Relaxed structures from a DFT study of these cases:
- a parallel bilayer of MoSe2 in AbA BcB stacking; sites lettered from the bottom, anions in capitals
- a parallel bilayer of MoSe2 midway between AbA BcB and AbA CaC stacking; sites lettered from the bottom, anions in capitals

They can include metastable forms, forms that only their symmetry keeps from distorting, and reference structures, such as a clean host or a free molecule. Many lattices were held, and may come from another functional.

A free-standing sheet (2 Mo and 4 Se atoms), relaxed in r2SCAN+rVV10:
6
Lattice="2.8598 -1.6511 0 2.8598 1.6511 0 0 0 24" pbc="T T F"
Se 0 0 7.05
Mo 1.907 0 8.71
Se 0 0 10.372
Se 1.907 0 13.628
Mo 3.813 0 15.289
Se 1.907 0 16.951

A free-standing sheet (2 Mo and 4 Se atoms), relaxed in r2SCAN+rVV10 with the layers' lateral shift held:
6
Lattice="2.8598 -1.6511 0 2.8598 1.6511 0 0 0 24" pbc="T T F"
Se 0 0 6.992
Mo 1.907 0 8.653
Se 0 0 10.315
Se 2.86 0 13.685
Mo 4.766 0 15.347
Se 2.859 0 17.008

A free-standing sheet (2 Mo and 4 Se atoms), relaxed in rev-vdW-DF2:
6
Lattice="2.8525 -1.6469 0 2.8525 1.6469 0 0 0 24" pbc="T T F"
Se 0 0 7.063
Mo 1.902 0 8.741
Se 0 0 10.422
Se 1.902 0 13.579
Mo 3.803 0 15.258
Se 1.902 0 16.937

A free-standing sheet (2 Mo and 4 Se atoms), relaxed in rev-vdW-DF2 with the layers' lateral shift held:
6
Lattice="2.8525 -1.6469 0 2.8525 1.6469 0 0 0 24" pbc="T T F"
Se 0 0 7.003
Mo 1.902 0 8.682
Se 0 0 10.362
Se 2.853 0 13.638
Mo 4.754 0 15.318
Se 2.852 0 16.997

A free-standing sheet (2 Mo and 4 Se atoms), relaxed in LDA:
6
Lattice="2.8095 -1.6221 0 2.8095 1.6221 0 0 0 24" pbc="T T F"
Se 0 0 7.156
Mo 1.873 0 8.816
Se 0 0 10.482
Se 1.873 0 13.519
Mo 3.746 0 15.182
Se 1.873 0 16.845

A free-standing sheet (2 Mo and 4 Se atoms), relaxed in LDA with the layers' lateral shift held:
6
Lattice="2.8095 -1.6221 0 2.8095 1.6221 0 0 0 24" pbc="T T F"
Se 5.618 0 7.081
Mo 1.873 0 8.742
Se 0.001 0 10.407
Se 2.81 0 13.593
Mo 4.683 0 15.258
Se 2.809 0 16.919
